Relaxed structures: P-6m2 WC(11-20) on Fm-3m NiSi2(111)

6 cells of WC(11-20) on 7 of NiSi2(111), with [1-10-3] along [2-31]; the film is strained by +2.5% and −0.1% in the plane and −0.7% along its normal. The learned potential PET-MAD placed the film on the substrate, for up to three pairs of terminations. DFT then relaxed up to 6 Å on each side of the interface, with the rest of the substrate held and the rest of the film rigid, and the same atoms of each slab alone.

The interface (48 C, 28 Ni, 56 Si and 48 W atoms), relaxed in r2SCAN+rVV10:
180
Lattice="-1.9002 9.8737 0 -7.6007 -6.5824 0 0 0 35.84" pbc="T T F"
Si -7.604 -4.384 6.708
Si -5.704 -1.093 6.708
Si -1.903 -1.093 6.708
Si -7.604 2.198 6.708
Si -3.803 2.198 6.708
Si -5.704 5.489 6.708
Si -1.903 5.489 6.708
Ni -5.704 -3.287 7.468
Ni -7.604 0.004 7.468
Ni -3.804 0.004 7.468
Ni -0.004 0.004 7.468
Ni -5.704 3.296 7.468
Ni -1.904 3.296 7.468
Ni -3.804 6.587 7.468
Si -7.604 -2.189 8.188
Si -3.804 -2.189 8.188
Si -5.704 1.102 8.188
Si -1.903 1.102 8.188
Si -7.604 4.393 8.188
Si -3.804 4.393 8.188
Si -1.903 7.684 8.188
Si -5.703 -3.29 9.756
Si -7.603 0.001 9.756
Si -3.803 0.001 9.756
Si -0.003 0.001 9.756
Si -5.703 3.292 9.756
Si -1.903 3.292 9.756
Si -3.803 6.584 9.756
Ni -7.604 -2.193 10.553
Ni -3.803 -2.193 10.553
Ni -5.703 1.099 10.553
Ni -1.903 1.099 10.553
Ni -7.604 4.39 10.553
Ni -3.803 4.39 10.553
Ni -1.903 7.681 10.553
Si -7.603 -4.387 11.302
Si -5.703 -1.096 11.302
Si -1.902 -1.096 11.302
Si -7.603 2.196 11.302
Si -3.802 2.196 11.302
Si -5.703 5.487 11.302
Si -1.902 5.487 11.302
Si -1.905 7.679 12.848
Si -7.594 -2.173 12.858
Si -3.828 -2.183 12.87
Si -5.689 1.089 12.858
Si -1.861 1.124 12.874
Si -7.589 4.373 12.869
Si -3.798 4.429 12.89
Ni -7.537 -4.351 13.611
Ni -1.915 -1.087 13.6
Ni -7.594 2.125 13.594
Ni -3.767 2.238 13.581
Ni -5.723 -1.096 13.672
Ni -5.732 5.523 13.658
Ni -1.878 5.513 13.657
Si -9.449 3.303 14.337
Si -5.73 3.274 14.337
Si -3.816 0.03 14.359
Si -1.822 3.296 14.433
Si -3.796 6.585 14.427
Si -5.716 -3.259 14.589
Si -7.597 -0.013 14.612
Si -1.908 -1.087 15.892
Si -3.765 2.202 15.874
Si -5.755 -1.065 16.046
Si -5.81 5.426 16.002
Si -1.865 5.483 16.023
Si -7.462 -4.434 16.076
Si -7.624 2.054 16.059
Ni -5.759 3.192 16.549
Ni -1.926 9.802 16.53
Ni -3.846 0.12 16.611
Ni -1.792 3.268 16.709
Ni -3.844 6.558 16.713
Ni -5.634 -3.268 17.033
Ni -7.633 -0.178 17.053
Si -3.831 4.285 17.064
Si -3.734 -1.963 17.184
Si -1.817 0.955 17.418
Si -2 7.702 17.504
Si -7.602 -2.382 18.016
Si -4.918 1.676 18.145
Si -7.1 4.383 18.067
C -7.566 -0.605 19.135
W -5.428 -0.611 19.147
W -7.386 -6.148 19.244
C -5.781 -2.806 19.164
W -7.316 1.561 19.203
W -3.605 -2.945 19.315
C -1.933 0.544 19.292
W -1.705 2.637 19.316
C -3.848 2.666 19.298
C -5.758 4.851 19.311
W -3.6 4.866 19.339
C -1.889 8.162 19.274
C -7.683 -4.488 20.65
W -7.359 -2.281 20.607
C -3.891 -1.195 20.612
W -1.67 -1.177 20.607
C -5.777 0.984 20.634
W -1.647 6.506 20.624
W -5.493 -4.489 20.656
W -3.566 0.994 20.666
C -7.672 3.197 20.652
W -5.452 3.2 20.667
C -1.973 4.319 20.658
C -3.861 6.533 20.671
W -7.367 -6.134 22.104
C -5.788 -2.835 22.075
W -3.568 -2.826 22.112
C -7.676 -0.64 22.067
W -5.465 -0.644 22.084
C -1.981 0.443 22.09
W -7.363 1.548 22.088
C -3.877 2.649 22.113
W -1.657 2.652 22.12
C -5.78 4.852 22.116
W -3.559 4.853 22.134
C -1.985 8.134 22.083
C -7.679 -4.479 23.549
W -5.467 -4.483 23.535
W -7.362 -2.283 23.527
C -3.884 -1.189 23.541
W -1.664 -1.189 23.53
C -5.783 0.998 23.538
W -3.566 1.002 23.535
C -7.682 3.195 23.543
W -5.467 3.196 23.54
W -1.66 6.493 23.529
C -1.972 4.3 23.551
C -3.878 6.496 23.551
W -7.366 -6.128 24.991
C -5.785 -2.838 24.985
W -3.566 -2.836 24.991
C -7.685 -0.644 24.985
W -5.466 -0.642 24.991
C -1.985 0.453 24.985
W -7.366 1.552 24.991
C -3.885 2.647 24.985
W -1.666 2.649 24.991
C -5.785 4.842 24.985
W -3.566 4.843 24.991
C -1.985 8.133 24.985
C -7.682 -4.481 26.423
W -5.458 -4.474 26.422
W -7.358 -2.28 26.422
C -3.882 -1.19 26.423
W -1.657 -1.183 26.422
C -5.782 1.004 26.423
W -3.558 1.011 26.422
C -7.682 3.198 26.423
W -5.458 3.205 26.422
C -1.982 4.295 26.423
C -3.882 6.489 26.423
W -1.657 6.496 26.422
W -7.362 -6.122 27.918
C -5.768 -2.823 27.887
W -3.562 -2.83 27.918
C -7.668 -0.628 27.887
W -5.462 -0.636 27.918
C -1.968 0.469 27.887
W -7.362 1.558 27.918
C -3.868 2.663 27.887
W -1.662 2.655 27.918
W -3.562 4.849 27.918
C -5.768 4.857 27.887
C -1.968 8.148 27.887
W -5.546 -4.547 29.188
C -7.581 -4.396 29.172
W -7.446 -2.353 29.188
W -1.745 -1.256 29.188
C -3.781 -1.104 29.172
W -3.646 0.938 29.188
C -5.681 1.09 29.172
W -5.546 3.132 29.188
C -7.581 3.284 29.172
C -1.881 4.381 29.172
W -1.745 6.424 29.188
C -3.781 6.575 29.172

The strained slab of P-6m2 WC(11-20) alone (48 C and 48 W atoms), relaxed in r2SCAN+rVV10:
96
Lattice="-1.9002 9.8737 0 -7.6007 -6.5824 0 0 0 23.04" pbc="T T F"
W -7.415 -6.161 6.575
W -3.615 -2.87 6.575
C -5.65 -2.715 6.619
W -5.515 -0.676 6.575
C -7.55 -0.521 6.618
C -1.849 0.576 6.619
W -7.415 1.518 6.575
W -1.715 2.615 6.575
C -3.75 2.77 6.618
W -3.615 4.809 6.575
C -5.65 4.965 6.619
C -1.849 8.256 6.619
C -7.641 -4.438 7.902
W -5.442 -4.449 7.896
W -7.342 -2.255 7.896
W -1.641 -1.157 7.896
C -3.84 -1.147 7.902
C -5.741 1.047 7.902
W -3.542 1.037 7.896
C -7.641 3.241 7.902
W -5.442 3.231 7.896
C -1.94 4.339 7.902
C -3.84 6.533 7.902
W -1.641 6.522 7.896
W -7.337 -6.095 9.364
C -5.756 -2.805 9.363
W -3.537 -2.804 9.364
C -7.656 -0.611 9.363
W -5.437 -0.61 9.364
C -1.956 0.486 9.363
W -7.337 1.585 9.364
C -3.856 2.68 9.363
W -1.637 2.682 9.364
C -5.756 4.875 9.363
W -3.537 4.876 9.364
C -1.956 8.166 9.363
C -7.655 -4.452 10.807
W -5.443 -4.454 10.796
W -7.343 -2.26 10.796
C -3.855 -1.161 10.807
W -1.643 -1.163 10.796
C -5.755 1.033 10.807
W -3.543 1.032 10.796
C -7.655 3.227 10.807
W -5.443 3.226 10.796
C -1.955 4.324 10.807
C -3.855 6.519 10.807
W -1.643 6.517 10.796
C -5.76 -2.809 12.245
C -7.66 -0.615 12.245
C -1.959 0.482 12.245
C -3.86 2.676 12.245
C -5.76 4.87 12.245
C -1.959 8.162 12.245
W -7.341 -6.099 12.251
W -3.541 -2.807 12.251
W -5.441 -0.613 12.251
W -7.341 1.581 12.251
W -1.64 2.678 12.251
W -3.541 4.872 12.251
C -7.657 -4.452 13.683
W -5.432 -4.445 13.682
W -7.333 -2.251 13.682
C -3.857 -1.161 13.683
W -1.632 -1.154 13.682
C -5.757 1.033 13.683
W -3.532 1.04 13.682
C -7.657 3.227 13.683
W -5.433 3.234 13.682
C -1.957 4.324 13.683
C -3.857 6.518 13.683
W -1.632 6.525 13.682
C -5.743 -2.794 15.147
C -7.643 -0.6 15.147
C -1.942 0.497 15.147
C -3.843 2.692 15.147
C -5.743 4.886 15.147
C -1.942 8.177 15.147
W -7.337 -6.093 15.179
W -3.537 -2.802 15.179
W -5.437 -0.607 15.179
W -7.337 1.587 15.179
W -1.637 2.684 15.179
W -3.537 4.878 15.179
W -5.521 -4.518 16.448
C -7.556 -4.367 16.432
W -7.421 -2.324 16.448
W -1.72 -1.227 16.448
C -3.756 -1.076 16.432
W -3.62 0.967 16.448
C -5.656 1.119 16.432
W -5.521 3.161 16.448
C -7.556 3.313 16.432
C -1.856 4.41 16.432
W -1.72 6.453 16.448
C -3.756 6.604 16.432
